Relaxed crystal structures

PbPdO2 (Imma), relaxed in PBE:
{"group": "Imma", "cell": {"a": 5.508, "b": 9.573, "c": 4.78}, "sites": [["Pb", "4e", 0, 0.25, 0.4786], ["Pd", "4a", 0, 0, 0], ["O", "8g", 0.25, 0.5986, 0.25]]}

PdO2 (P42/mnm), relaxed in PBE:
{"group": "P4_2/mnm", "cell": {"a": 4.567, "c": 3.19}, "sites": [["Pd", "2a", 0, 0, 0], ["O", "4f", 0.3085, 0.3085, 0]]}

PdO2 (Pnnm), relaxed in PBE:
{"group": "Pnnm", "cell": {"a": 4.559, "b": 4.545, "c": 3.129}, "sites": [["Pd", "2a", 0, 0, 0], ["O", "4g", 0.2564, 0.3623, 0]]}

PdO2 (Pbcn), relaxed in PBE:
{"group": "Pbcn", "cell": {"a": 4.548, "b": 5.539, "c": 5.142}, "sites": [["Pd", "4c", 0, 0.1484, 0.25], ["O", "8d", 0.2491, 0.4032, 0.4314]]}

PbPd2O4 (I41/a), relaxed in PBE:
{"group": "I4_1/a", "origin": 2, "cell": {"a": 5.944, "c": 10.211}, "sites": [["Pb", "4b", 0, 0.25, 0.625], ["Pd", "8c", 0, 0, 0], ["O", "16f", 0.1602, 0.9541, 0.1717]]}

Pd3O4 (Pm-3n), relaxed in PBE:
{"group": "Pm-3n", "cell": {"a": 5.62}, "sites": [["Pd", "6c", 0.25, 0, 0.5], ["O", "8e", 0.25, 0.25, 0.25]]}

PdO2 (Pnma), relaxed in PBE:
{"group": "Pbnm", "cell": {"a": 4.476, "b": 9.919, "c": 3.091}, "sites": [["Pd", "4c", -0.0136, 0.8661, 0.25], ["O", "4c", 0.7614, 0.197, 0.25], ["O", "4c", 0.2272, 0.0418, 0.25]]}

PbPd3O4 (Pm-3n), relaxed in PBE:
{"group": "Pm-3n", "cell": {"a": 5.943}, "sites": [["Pb", "2a", 0, 0, 0], ["Pd", "6c", 0.25, 0, 0.5], ["O", "8e", 0.25, 0.25, 0.25]]}

PdO (P42/m), relaxed in PBE:
{"group": "P4_2/m", "cell": {"a": 5.74, "c": 5.856}, "sites": [["Pd", "2e", 0, 0, 0.25], ["Pd", "2c", 0, 0.5, 0], ["Pd", "4j", 0.4673, 0.2529, 0], ["O", "8k", 0.1917, 0.3075, 0.2287]]}

Pd2O3 (Cmmm), relaxed in PBE:
{"group": "Cmmm", "cell": {"a": 7.451, "b": 10.14, "c": 3.108}, "sites": [["Pd", "4e", 0.25, 0.25, 0], ["Pd", "2d", 0, 0, 0.5], ["Pd", "2c", 0.5, 0, 0.5], ["O", "8q", 0.1991, 0.1283, 0.5], ["O", "4i", 0, 0.3615, 0]]}

Pd2O3 (R-3c), relaxed in PBE:
{"group": "R-3c", "cell": {"a": 5.3, "c": 14.444}, "sites": [["Pd", "12c", 0, 0, 0.3484], ["O", "18e", 0.3039, 0, 0.25]]}
